Relaxed point defects in CaGa2S4 (P21/c)

Each is one defect in a periodic cell, named by the atoms that it adds and removes. Nearby atoms may have rearranged, and its site needn't be the most stable one. Unless it was free, the lattice is the bulk crystal's, which may come from another functional.

Zn in place of one Ga atom (Ca24Ga47S96Zn, charge -1), relaxed in r2SCAN:
168
Lattice="-9.5425 0 6.4709 2.6984 0 12.9469 0 27.1354 0" pbc="T T T"
S -0.019 17.094 0.45
S -0.11 24.494 0.557
Ca 0.11 5.242 0.65
Ga -0.412 1.75 1.512
S -2.316 6.864 1.598
S -2.174 0.403 1.687
Ga -0.728 15.329 1.711
Ga -2.977 23.037 2.386
Ca -1.224 18.859 2.589
S -1.017 10.92 2.685
S -1.118 3.535 2.774
Ca -3.642 1.904 3.614
Ga -3.202 14.993 3.585
S -1.178 23.596 3.693
S -1.241 16.207 3.775
Ga -5.386 20.747 3.771
Ca -1.028 8.332 3.886
S -4.571 22.846 4.046
Ga 0.671 4.069 4.094
S -5.001 16.222 4.112
S -3.514 19.55 4.453
S -3.92 26.343 4.644
Ga -1.551 11.822 4.742
S -0.134 26.755 4.746
S -3.457 6.703 4.834
S -3.308 13.172 4.92
S 0.029 20.29 4.903
Ga -1.875 25.369 4.95
S -6.765 12.782 5.063
S 0.494 12.779 5.063
S -7.187 5.989 5.231
S 0.076 5.987 5.233
S -5.676 2.668 5.582
Ga -4.131 17.658 5.629
S -6.129 9.291 5.663
S 1.133 9.293 5.664
S -2.158 2.648 5.924
Ca -2.445 21.859 5.864
Ga -5.354 7.201 5.955
S -2.257 10.035 6.005
Ga -7.469 1.406 6.125
Ga -0.209 1.396 6.121
Ca -6.998 15.548 6.134
Ca 0.217 15.521 6.115
Ca -4.778 11.661 6.844
Ga -4.346 25.724 6.829
S -2.293 17.089 6.906
Zn -6.501 19.937 6.989
Ga 0.8 19.946 6.998
S -2.387 24.509 7.024
Ca -2.169 5.241 7.123
Ga -7.73 9.499 7.328
Ga -0.47 9.501 7.326
S -5.674 17.817 7.285
S -6.137 24.49 7.38
S 1.122 24.477 7.388
S -4.602 21.171 7.704
S -5.047 14.334 7.89
Ga -2.69 1.753 7.986
S -8.534 13.939 7.973
S -1.271 13.946 7.989
S -4.598 6.863 8.07
S -8.443 20.414 8.124
S -1.093 20.428 8.121
S -4.454 0.41 8.16
Ga -3.014 15.336 8.179
S -7.912 0.789 8.302
S -0.648 0.788 8.302
S -8.327 7.58 8.467
S -1.066 7.582 8.467
S -6.815 10.902 8.817
S 0.444 10.904 8.816
Ga -5.205 23.028 8.833
S -7.271 4.275 8.9
S -0.007 4.276 8.902
Ca -3.602 18.835 9.017
S -3.396 3.538 9.248
Ga -6.495 6.367 9.191
Ga 0.766 6.369 9.192
S -3.3 10.915 9.157
Ga -8.607 12.17 9.354
Ga -1.35 12.167 9.357
Ca -8.166 25.172 9.353
Ca -0.919 25.18 9.363
Ca -5.923 1.904 10.086
Ca 1.337 1.902 10.09
Ga -5.48 14.984 10.06
Ga 1.778 14.981 10.066
Ga -7.646 20.765 10.181
Ga -0.354 20.758 10.235
S -3.43 23.621 10.179
S -3.53 16.21 10.25
Ca -3.31 8.331 10.359
S -6.813 22.843 10.502
S 0.448 22.845 10.54
Ga -1.608 4.076 10.566
S -7.278 16.22 10.618
S -0.023 16.217 10.609
S 1.478 19.545 10.95
S -5.795 19.56 10.941
S -6.2 26.342 11.123
S 1.063 26.337 11.123
Ga -3.837 11.814 11.215
S -2.417 26.772 11.221
S -5.739 6.703 11.307
S 1.522 6.705 11.307
S -2.254 20.26 11.34
S -5.593 13.166 11.396
S 1.664 13.157 11.391
Ga -4.15 25.38 11.434
S -1.793 12.775 11.536
S -2.208 5.991 11.707
S -7.959 2.661 12.053
S -0.697 2.67 12.057
S -1.149 9.294 12.138
Ga 0.883 17.644 12.094
Ga -6.369 17.66 12.091
Ca -4.673 21.875 12.285
S -4.444 2.655 12.397
Ga -7.635 7.202 12.427
Ga -0.374 7.203 12.429
S -4.54 10.031 12.482
Ga -2.491 1.41 12.597
Ca -2.06 15.514 12.584
Ca -7.062 11.671 13.324
Ca 0.198 11.669 13.323
Ga -6.629 25.719 13.303
Ga 0.633 25.714 13.306
S -4.574 17.097 13.405
Ga -1.498 19.942 13.458
S -4.674 24.5 13.499
Ca -4.453 5.244 13.597
Ga -2.751 9.502 13.801
S -7.957 17.853 13.762
S -0.709 17.851 13.758
S -1.17 24.486 13.852
S -6.905 21.156 14.187
S 0.33 21.16 14.161
S -0.078 14.363 14.35
S -3.559 13.934 14.447
S -7.337 14.371 14.351
Ga -4.977 1.756 14.456
S -6.879 6.865 14.543
S -6.736 0.405 14.634
S -3.387 20.455 14.56
Ga -5.286 15.33 14.674
S -2.934 0.795 14.775
S -3.346 7.583 14.942
S -1.835 10.904 15.292
Ga -7.51 23.047 15.342
S -2.291 4.277 15.373
S -5.581 10.919 15.634
Ca -5.783 18.841 15.56
S -5.682 3.538 15.721
Ga -1.515 6.369 15.665
Ga -3.628 12.168 15.835
Ca -3.201 25.188 15.832
S -5.714 23.616 16.647
S -5.809 16.196 16.74
Ca -5.592 8.333 16.833
Ga -3.892 4.072 17.038
Ga -6.109 11.821 17.695
S -4.7 26.771 17.693
S -4.582 20.226 17.768
Ga -6.429 25.376 17.916
Ca -6.875 21.833 18.795
S -6.724 2.652 18.871
S -6.818 10.034 18.955

Zn in place of one Ga atom (Ca24Ga47S96Zn, charge +1), relaxed in r2SCAN:
168
Lattice="-9.5425 0 6.4709 2.6984 0 12.9469 0 27.1354 0" pbc="T T T"
S -0.018 17.091 0.467
S -0.067 24.471 0.519
Ca 0.093 5.28 0.595
Ga -0.361 1.758 1.488
S -2.338 6.903 1.627
S -2.091 0.365 1.699
Ga -0.722 15.315 1.739
Ga -2.945 23.035 2.352
S -1.23 3.586 2.616
Ca -1.245 18.798 2.581
S -1.03 10.964 2.701
Ca -3.629 1.9 3.507
Ga -3.214 14.983 3.588
S -1.132 23.552 3.643
Ga -5.318 20.751 3.74
S -1.258 16.211 3.794
Ca -1.084 8.407 3.887
S -4.531 22.845 4.028
Ga 0.398 4.215 4.057
S -5.014 16.23 4.122
S -3.487 19.544 4.46
S -3.824 26.311 4.552
S -0.033 26.741 4.684
Ga -1.556 11.851 4.768
S -3.489 6.684 4.857
S 0.051 20.268 4.863
Ga -1.757 25.355 4.91
S -3.315 13.196 4.957
S -6.765 12.769 5.092
S 0.497 12.787 5.086
S -7.216 5.95 5.227
S 0.006 6.132 5.237
S -5.615 2.657 5.517
Ga -4.092 17.633 5.609
S -6.133 9.258 5.697
S 1.123 9.353 5.681
Ca -2.363 21.868 5.794
S -1.913 2.8 5.9
S 0.172 2.869 5.943
Ga -5.386 7.158 5.981
S -2.261 10.061 6.035
Ga -7.413 1.394 6.081
Ca -7.041 15.49 6.111
Ca 0.217 15.495 6.112
Zn 0.53 0.588 6.609
Ga -4.253 25.703 6.736
Ca -4.787 11.656 6.867
S -2.305 17.099 6.932
Ga -6.463 19.931 6.974
Ga 0.799 19.927 6.979
S -2.315 24.494 6.984
Ca -2.176 5.361 7.2
S -5.686 17.847 7.278
S 1.135 24.442 7.346
S -6.074 24.528 7.34
Ga -7.73 9.474 7.357
Ga -0.469 9.541 7.355
S -4.619 21.15 7.671
S -4.348 0.512 7.888
S -5.057 14.368 7.882
Ga -2.497 1.762 7.963
S -8.514 13.949 8.015
S -1.264 13.954 8.009
S -4.65 6.776 8.102
S -8.356 20.431 8.096
S -1.092 20.438 8.099
Ga -3.01 15.323 8.203
S -7.848 0.786 8.266
S -0.655 0.678 8.539
S -8.339 7.533 8.486
S -1.073 7.633 8.526
S -6.821 10.879 8.847
S 0.451 10.931 8.849
Ga -5.214 23.05 8.806
S -0.006 4.316 9.005
Ca -3.525 18.802 9.045
S -3.331 3.488 9.231
S -7.315 4.191 9.178
Ga 0.755 6.419 9.24
S -3.306 10.936 9.179
Ga -6.533 6.339 9.271
Ca -8.163 25.155 9.318
Ga -8.599 12.166 9.383
Ga -1.35 12.176 9.383
Ca -0.941 25.119 9.407
Ca -5.688 1.824 9.889
Ga -5.494 14.982 10.059
Ga 1.769 14.973 10.07
S -3.416 23.569 10.142
Ca 1.319 1.908 10.177
Ga -7.596 20.749 10.21
Ga -0.333 20.726 10.218
S -3.541 16.216 10.262
Ca -3.339 8.363 10.381
S -6.797 22.844 10.484
S 0.459 22.821 10.517
Ga -1.606 4.108 10.634
S -7.295 16.224 10.597
S -0.032 16.216 10.604
S -5.771 19.533 10.931
S 1.496 19.525 10.943
S -6.164 26.298 11.05
S 1.07 26.312 11.11
Ga -3.84 11.837 11.237
S -2.47 26.787 11.178
S 1.513 6.752 11.348
S -2.235 20.247 11.333
S -5.749 6.757 11.351
S -5.598 13.188 11.415
S 1.682 13.179 11.431
Ga -4.125 25.334 11.405
S -1.793 12.787 11.557
S -2.233 6.012 11.738
S -0.745 2.662 12.124
S -1.17 9.314 12.145
Ga -6.373 17.622 12.088
Ga 0.889 17.616 12.094
S -4.545 2.692 12.336
Ca -4.649 21.83 12.271
Ga -0.392 7.238 12.461
Ga -7.645 7.279 12.454
S -4.546 10.059 12.509
Ga -2.57 1.416 12.559
Ca -2.068 15.493 12.585
Ga -6.588 25.607 13.214
Ca -7.056 11.682 13.347
Ca 0.189 11.669 13.332
Ga 0.671 25.695 13.292
S -4.584 17.092 13.41
Ga -1.485 19.92 13.453
S -4.635 24.461 13.477
Ca -4.46 5.303 13.599
Ga -2.756 9.522 13.823
S -7.967 17.842 13.755
S -0.708 17.835 13.759
S -1.144 24.476 13.816
S -6.897 21.136 14.163
S 0.351 21.136 14.155
S -6.891 0.448 14.372
Ga -5.04 1.781 14.384
S -7.34 14.373 14.36
S -0.076 14.369 14.359
S -3.548 13.941 14.483
S -6.902 6.871 14.56
S -3.377 20.43 14.571
S -3.023 0.778 14.722
Ga -5.288 15.317 14.685
S -3.366 7.603 14.965
S -2.315 4.291 15.338
S -1.833 10.91 15.32
Ga -7.5 23.022 15.319
Ca -5.802 18.792 15.529
S -5.716 3.501 15.706
Ga -1.538 6.389 15.679
S -5.585 10.928 15.658
Ca -3.161 25.17 15.819
Ga -3.628 12.164 15.862
S -5.702 23.596 16.614
S -5.82 16.206 16.743
Ca -5.595 8.35 16.854
Ga -3.892 4.067 17.005
S -4.743 26.812 17.566
Ga -6.112 11.812 17.724
S -4.519 20.266 17.805
Ga -6.418 25.362 17.879
Ca -6.933 21.847 18.76
S -6.663 2.665 18.866
S -6.818 10.028 18.991

Zn in place of one Ga atom (Ca24Ga47S96Zn, atomic moments summing to 0.7 μB), relaxed in r2SCAN:
168
Lattice="-9.5425 0 6.4709 2.6984 0 12.9469 0 27.1354 0" pbc="T T T"
S -0.045 17.1 0.442
S -0.092 24.436 0.545
Ca 0.13 5.249 0.656
Ga -0.329 1.787 1.553
S -2.298 6.871 1.611
Ga -0.745 15.323 1.71
S -1.964 0.264 1.937
Ga -2.996 23.029 2.374
Ca -1.276 18.803 2.568
S -1.02 10.922 2.695
S -1.082 3.543 2.785
Ga -3.215 14.967 3.585
Ca -3.617 1.962 3.686
Ga -5.359 20.748 3.738
S -1.193 23.55 3.682
S -1.267 16.212 3.776
Ca -1.006 8.319 3.9
S -4.593 22.845 4.034
Ga 0.738 4.058 4.111
S -5.019 16.209 4.12
S -3.524 19.539 4.455
S -3.948 26.33 4.646
S -0.276 26.826 4.562
S -3.44 6.728 4.84
Ga -1.538 11.807 4.762
S -3.288 13.177 4.948
S 0.011 20.252 4.861
Ga -1.923 25.327 4.923
S -6.757 12.772 5.064
S 0.506 12.772 5.067
S -7.168 6.001 5.245
S 0.097 5.979 5.239
S -5.678 2.668 5.601
Ga -4.115 17.628 5.604
S -6.124 9.303 5.666
S 1.15 9.285 5.679
Ca -2.424 21.868 5.815
S -2.19 2.73 5.951
Ga -5.335 7.216 5.961
S -2.241 10.033 6.029
Ga -7.466 1.409 6.113
Zn -0.189 1.49 6.106
Ca -7.056 15.476 6.091
Ca 0.207 15.476 6.095
Ca -4.772 11.646 6.845
Ga -4.352 25.738 6.838
S -2.321 17.097 6.919
Ga -6.497 19.922 6.977
Ga 0.766 19.926 6.978
S -2.393 24.485 7.004
Ca -2.167 5.243 7.143
Ga -7.719 9.503 7.335
Ga -0.445 9.488 7.344
S -5.713 17.833 7.269
S -6.147 24.47 7.35
S 1.092 24.517 7.342
S -4.662 21.136 7.694
S -5.069 14.358 7.876
Ga -2.64 1.76 7.971
S -8.533 13.96 8
S -1.272 13.955 8.001
S -4.579 6.885 8.076
S -8.392 20.424 8.095
S -1.131 20.424 8.096
S -4.405 0.387 8.195
Ga -3.025 15.319 8.185
S -7.847 0.799 8.302
S -0.631 0.754 8.285
S -8.314 7.597 8.478
S -1.046 7.586 8.494
S -6.81 10.924 8.817
S 0.454 10.92 8.822
Ga -5.257 23.047 8.836
S -7.253 4.297 8.858
S 0.005 4.278 8.923
Ca -3.554 18.8 9.045
Ga -6.478 6.377 9.188
Ga 0.786 6.367 9.206
S -3.301 10.918 9.167
S -3.366 3.512 9.299
Ca -8.162 25.199 9.312
Ca -0.939 25.27 9.337
Ga -8.614 12.162 9.355
Ga -1.351 12.157 9.356
Ca 1.316 1.91 10.036
Ca -5.884 1.965 10.084
Ga -5.497 14.968 10.058
Ga 1.764 14.972 10.058
S -3.468 23.608 10.146
S -3.548 16.21 10.249
Ga -7.636 20.753 10.213
Ga -0.379 20.772 10.21
Ca -3.295 8.314 10.371
S -6.854 22.845 10.503
S 0.396 22.867 10.497
Ga -1.577 4.063 10.599
S -7.3 16.211 10.593
S -0.041 16.213 10.589
S -5.801 19.542 10.93
S 1.45 19.547 10.922
S -6.232 26.359 11.129
Ga -3.822 11.807 11.23
S 1.054 26.365 11.199
S -5.721 6.7 11.308
S 1.543 6.712 11.32
S -2.274 20.268 11.329
S -2.422 26.733 11.264
S -5.569 13.18 11.423
S 1.69 13.184 11.424
Ga -4.182 25.377 11.419
S -1.776 12.769 11.539
S -2.181 5.975 11.736
S -7.864 2.654 12.005
S -0.664 2.632 12.085
S -1.14 9.29 12.145
Ga -6.394 17.63 12.076
Ga 0.859 17.635 12.072
Ca -4.695 21.88 12.273
S -4.421 2.627 12.434
Ga -7.62 7.185 12.43
Ga -0.354 7.201 12.443
S -4.529 10.033 12.494
Ga -2.48 1.405 12.602
Ca -2.075 15.472 12.564
Ca -7.055 11.644 13.315
Ca 0.207 11.644 13.319
Ga -6.619 25.735 13.311
S -4.601 17.097 13.391
Ga -1.524 19.918 13.444
Ga 0.67 25.673 13.353
S -4.686 24.467 13.479
Ca -4.446 5.238 13.608
S -7.99 17.838 13.745
S -0.738 17.832 13.739
Ga -2.737 9.493 13.812
S -1.169 24.494 13.855
S 0.307 21.138 14.154
S -6.953 21.159 14.161
S -7.349 14.358 14.348
S -0.089 14.356 14.35
Ga -4.916 1.746 14.502
S -3.552 13.958 14.475
S -6.863 6.86 14.551
S -3.416 20.42 14.568
S -6.629 0.336 14.738
Ga -5.306 15.321 14.658
S -2.848 0.798 14.8
S -3.336 7.585 14.953
S -1.831 10.917 15.293
Ga -7.563 23.072 15.294
S -2.271 4.286 15.392
Ca -5.838 18.807 15.513
S -5.584 10.925 15.637
S -5.655 3.524 15.745
Ga -1.499 6.381 15.677
Ga -3.632 12.16 15.829
Ca -3.233 25.226 15.803
S -5.766 23.614 16.609
S -5.83 16.215 16.72
Ca -5.581 8.327 16.836
Ga -3.868 4.089 17.057
Ga -6.105 11.813 17.701
S -4.668 26.719 17.748
S -4.556 20.257 17.807
Ga -6.441 25.379 17.906
Ca -6.978 21.865 18.733
S -6.742 2.611 18.874
S -6.815 10.04 18.965

Fe in place of one Ga atom (Ca24FeGa47S96, charge -1, atomic moments summing to 3.6 μB), relaxed in r2SCAN:
168
Lattice="-9.5425 0 6.4709 2.6984 0 12.9469 0 27.1354 0" pbc="T T T"
S -0.024 17.088 0.436
S -0.116 24.476 0.569
Ca 0.116 5.24 0.659
Ga -0.407 1.743 1.526
S -2.313 6.865 1.603
S -2.168 0.393 1.7
Ga -0.735 15.328 1.7
Ga -2.977 23.048 2.389
Ca -1.218 18.87 2.572
S -1.015 10.921 2.679
S -1.115 3.529 2.784
Ca -3.638 1.899 3.625
Ga -3.205 14.995 3.576
S -1.177 23.587 3.707
S -1.249 16.217 3.761
Ga -5.4 20.724 3.758
Ca -1.021 8.334 3.887
S -4.58 22.823 4.034
Ga 0.674 4.065 4.102
S -5.007 16.225 4.092
S -3.516 19.542 4.44
Ga -1.549 11.83 4.732
S -3.922 26.337 4.656
S -3.452 6.707 4.839
S -0.137 26.744 4.76
S -3.309 13.178 4.913
S 0.023 20.287 4.894
Ga -1.879 25.36 4.964
S -6.764 12.785 5.052
S 0.496 12.785 5.054
S -7.179 5.989 5.242
S 0.082 5.986 5.24
S -5.674 2.66 5.592
Ga -4.126 17.649 5.609
S -6.124 9.295 5.663
S 1.137 9.299 5.661
S -2.154 2.645 5.937
Ca -2.442 21.862 5.856
Ga -5.348 7.205 5.961
S -2.251 10.045 5.999
Ga -7.466 1.399 6.137
Ga -0.207 1.391 6.13
Ca -7.006 15.538 6.111
Ca 0.209 15.524 6.101
Ca -4.775 11.665 6.836
Ga -4.347 25.726 6.84
S -2.293 17.101 6.895
Ga 0.794 19.943 6.988
Fe -6.449 19.951 6.961
S -2.393 24.503 7.037
Ca -2.162 5.24 7.131
Ga -7.726 9.508 7.326
Ga -0.467 9.508 7.323
S -5.687 17.809 7.26
S -6.141 24.494 7.393
S 1.117 24.476 7.401
S -4.591 21.194 7.72
S -5.054 14.334 7.88
Ga -2.681 1.755 8.003
S -8.539 13.943 7.955
S -1.287 13.952 7.976
S -4.594 6.861 8.076
S -8.416 20.407 8.106
S -1.098 20.427 8.109
S -4.446 0.409 8.174
Ga -3.026 15.347 8.163
S -7.906 0.784 8.314
S -0.643 0.783 8.313
S -8.318 7.588 8.47
S -1.058 7.589 8.47
S -6.815 10.917 8.811
S 0.445 10.915 8.811
S -7.268 4.273 8.908
S -0.004 4.276 8.913
Ga -5.208 23.044 8.853
Ca -3.611 18.837 9.011
Ga -6.492 6.366 9.196
Ga 0.77 6.37 9.197
S -3.298 10.916 9.15
S -3.391 3.537 9.262
Ga -8.61 12.179 9.345
Ga -1.352 12.173 9.348
Ca -8.172 25.171 9.362
Ca -0.923 25.177 9.376
Ca -5.918 1.9 10.1
Ca 1.34 1.895 10.105
Ga -5.488 14.988 10.05
Ga 1.775 14.984 10.056
S -3.536 16.212 10.239
Ga -7.651 20.759 10.168
Ga -0.356 20.761 10.222
S -3.435 23.629 10.201
Ca -3.303 8.332 10.361
S -6.824 22.843 10.509
S 0.446 22.842 10.544
Ga -1.602 4.075 10.58
S -7.287 16.224 10.602
S -0.03 16.215 10.593
S 1.47 19.539 10.936
S -5.798 19.559 10.938
S -6.201 26.337 11.135
S 1.062 26.328 11.135
Ga -3.836 11.821 11.204
S -2.414 26.774 11.242
S -5.735 6.708 11.311
S 1.526 6.71 11.313
S -2.254 20.255 11.323
S -5.597 13.169 11.384
S 1.664 13.16 11.379
S -1.794 12.783 11.525
Ga -4.148 25.385 11.463
S -2.199 5.992 11.717
S -7.958 2.655 12.061
S -0.689 2.671 12.073
S -1.145 9.301 12.137
Ga 0.878 17.64 12.078
Ga -6.377 17.659 12.08
Ca -4.681 21.876 12.285
S -4.438 2.652 12.414
Ga -7.632 7.207 12.43
Ga -0.369 7.21 12.434
S -4.537 10.04 12.476
Ga -2.482 1.411 12.619
Ca -2.067 15.52 12.572
Ca -7.059 11.675 13.317
Ca 0.2 11.675 13.316
Ga -6.634 25.721 13.316
Ga 0.631 25.706 13.315
S -4.582 17.095 13.393
Ga -1.498 19.941 13.441
S -4.683 24.494 13.517
Ca -4.448 5.244 13.608
S -0.71 17.85 13.744
Ga -2.748 9.51 13.798
S -7.963 17.85 13.753
S -1.18 24.484 13.853
S -6.916 21.16 14.181
S 0.319 21.167 14.159
S -7.352 14.372 14.338
S -0.088 14.368 14.339
S -3.57 13.934 14.427
Ga -4.969 1.756 14.474
S -6.876 6.867 14.546
S -3.386 20.453 14.541
S -6.732 0.406 14.647
Ga -5.301 15.328 14.653
S -2.929 0.79 14.792
S -3.338 7.59 14.945
S -1.835 10.917 15.285
S -2.288 4.277 15.385
Ga -7.509 23.047 15.353
Ca -5.794 18.846 15.543
S -5.58 10.917 15.627
S -5.678 3.537 15.735
Ga -1.511 6.369 15.671
Ga -3.632 12.173 15.823
Ca -3.204 25.181 15.844
S -5.812 16.199 16.721
S -5.712 23.601 16.663
Ca -5.585 8.333 16.836
Ga -3.887 4.07 17.051
Ga -6.107 11.823 17.685
S -4.703 26.757 17.709
S -4.593 20.194 17.757
Ga -6.433 25.362 17.932
Ca -6.866 21.807 18.803
S -6.719 2.645 18.885
S -6.814 10.04 18.951

Fe in place of one Ga atom (Ca24FeGa47S96, charge +1, atomic moments summing to 3.7 μB), loosely relaxed in r2SCAN:
168
Lattice="-9.5425 0 6.4709 2.6984 0 12.9469 0 27.1354 0" pbc="T T T"
S -0.011 17.095 0.467
S -0.111 24.49 0.523
Ca 0.112 5.279 0.615
Ga -0.409 1.772 1.5
S -2.309 6.883 1.599
Ga -0.719 15.318 1.734
S -2.086 0.332 1.799
Ga -2.949 23.067 2.367
Ca -1.242 18.8 2.586
S -1.154 3.565 2.728
S -1.022 10.92 2.691
Ca -3.659 1.94 3.567
Ga -3.207 14.976 3.588
S -1.139 23.646 3.68
S -1.252 16.209 3.792
Ga -5.316 20.765 3.75
Ca -1.031 8.336 3.895
Ga 0.628 4.12 4.032
S -4.523 22.861 4.048
S -5.004 16.225 4.127
S -3.493 19.546 4.473
S -3.902 26.356 4.651
S -3.456 6.695 4.837
Ga -1.551 11.814 4.752
S -3.3 13.178 4.942
S 0.035 20.285 4.871
S -0.126 26.766 4.857
Ga -1.896 25.345 4.992
S -6.763 12.774 5.067
S 0.496 12.769 5.071
S -7.176 5.989 5.239
S 0.081 5.963 5.265
S -5.656 2.665 5.577
Ga -4.088 17.626 5.619
S -6.126 9.298 5.665
S 1.128 9.285 5.66
Ca -2.385 21.854 5.831
S -2.128 2.673 5.943
Ga -5.346 7.214 5.959
S -2.26 10.03 6.015
Ga -7.461 1.411 6.115
Ca -7.038 15.482 6.102
Ca 0.226 15.483 6.104
Fe -0.28 1.392 6.153
Ga -4.365 25.709 6.818
Ca -4.781 11.66 6.851
S -2.296 17.101 6.937
Ga -6.467 19.921 6.98
Ga 0.794 19.928 6.983
S -2.413 24.475 7.039
Ca -2.185 5.298 7.148
Ga -7.729 9.509 7.329
Ga -0.468 9.509 7.329
S -5.687 17.837 7.283
S -6.153 24.459 7.351
S 1.103 24.479 7.373
S -4.632 21.14 7.701
S -5.051 14.367 7.881
Ga -2.725 1.739 7.994
S -8.519 13.946 8.001
S -1.257 13.952 8.003
S -4.49 0.402 8.134
S -4.597 6.857 8.076
S -8.358 20.428 8.104
S -1.094 20.43 8.114
Ga -3.003 15.322 8.203
S -0.717 0.689 8.254
S -7.907 0.807 8.302
S -8.324 7.584 8.472
S -1.054 7.585 8.48
S -6.813 10.903 8.825
S 0.449 10.906 8.821
Ga -5.241 23.036 8.842
S -7.272 4.276 8.9
S -0.01 4.265 8.903
Ca -3.529 18.796 9.062
Ga -6.498 6.38 9.195
Ga 0.773 6.37 9.194
S -3.302 10.926 9.161
S -3.38 3.512 9.258
Ca -8.169 25.202 9.305
Ga -8.61 12.157 9.363
Ga -1.347 12.161 9.364
Ca -0.933 25.111 9.396
Ca -5.904 1.921 10.053
Ca 1.347 1.923 10.079
Ga -5.49 14.978 10.059
Ga 1.773 14.976 10.062
Ga -0.336 20.737 10.232
Ga -7.607 20.76 10.22
S -3.456 23.601 10.168
S -3.534 16.208 10.265
Ca -3.314 8.344 10.367
S 0.454 22.833 10.523
S -6.832 22.859 10.507
Ga -1.586 4.088 10.586
S -7.285 16.23 10.598
S -0.024 16.226 10.603
S -5.778 19.55 10.944
S 1.496 19.538 10.951
S -6.228 26.348 11.113
S 1.046 26.357 11.12
Ga -3.832 11.818 11.222
S -2.449 26.772 11.181
S -5.735 6.7 11.309
S 1.521 6.707 11.308
S -5.584 13.18 11.411
S 1.678 13.179 11.417
S -2.237 20.274 11.351
Ga -4.18 25.378 11.415
S -1.786 12.775 11.541
S -2.199 5.986 11.716
S -8.09 2.559 11.941
S -0.707 2.634 12.056
S -1.155 9.302 12.128
Ga -6.369 17.631 12.091
Ga 0.896 17.624 12.097
Ca -4.673 21.874 12.299
S -4.486 2.655 12.403
Ga -7.621 7.208 12.433
Ga -0.369 7.221 12.433
S -4.544 10.037 12.487
Ga -2.527 1.407 12.575
Ca -2.055 15.49 12.58
Ca -7.06 11.659 13.321
Ca 0.2 11.66 13.324
Ga -6.638 25.726 13.304
Ga 0.639 25.726 13.303
S -4.575 17.105 13.409
Ga -1.478 19.941 13.465
S -4.681 24.505 13.484
Ca -4.444 5.27 13.602
Ga -2.749 9.514 13.8
S -7.969 17.843 13.754
S -0.701 17.854 13.762
S -1.166 24.49 13.83
S -6.912 21.147 14.172
S 0.362 21.163 14.186
S -7.332 14.368 14.353
S -0.071 14.368 14.356
Ga -4.974 1.761 14.479
S -6.872 6.853 14.546
S -3.541 13.954 14.473
S -6.737 0.404 14.641
S -3.374 20.446 14.582
Ga -5.285 15.325 14.673
S -2.926 0.786 14.756
S -3.342 7.594 14.948
S -1.833 10.911 15.293
Ga -7.511 23.045 15.312
S -2.289 4.291 15.365
Ca -5.804 18.801 15.53
S -5.583 10.928 15.635
S -5.672 3.534 15.74
Ga -1.508 6.39 15.66
Ga -3.629 12.164 15.834
Ca -3.199 25.195 15.812
S -5.717 23.616 16.617
S -5.816 16.211 16.735
Ca -5.585 8.343 16.834
Ga -3.869 4.095 17.042
Ga -6.111 11.818 17.698
S -4.688 26.757 17.702
S -4.518 20.286 17.814
Ga -6.44 25.382 17.878
Ca -6.931 21.869 18.764
S -6.722 2.642 18.86
S -6.821 10.035 18.959
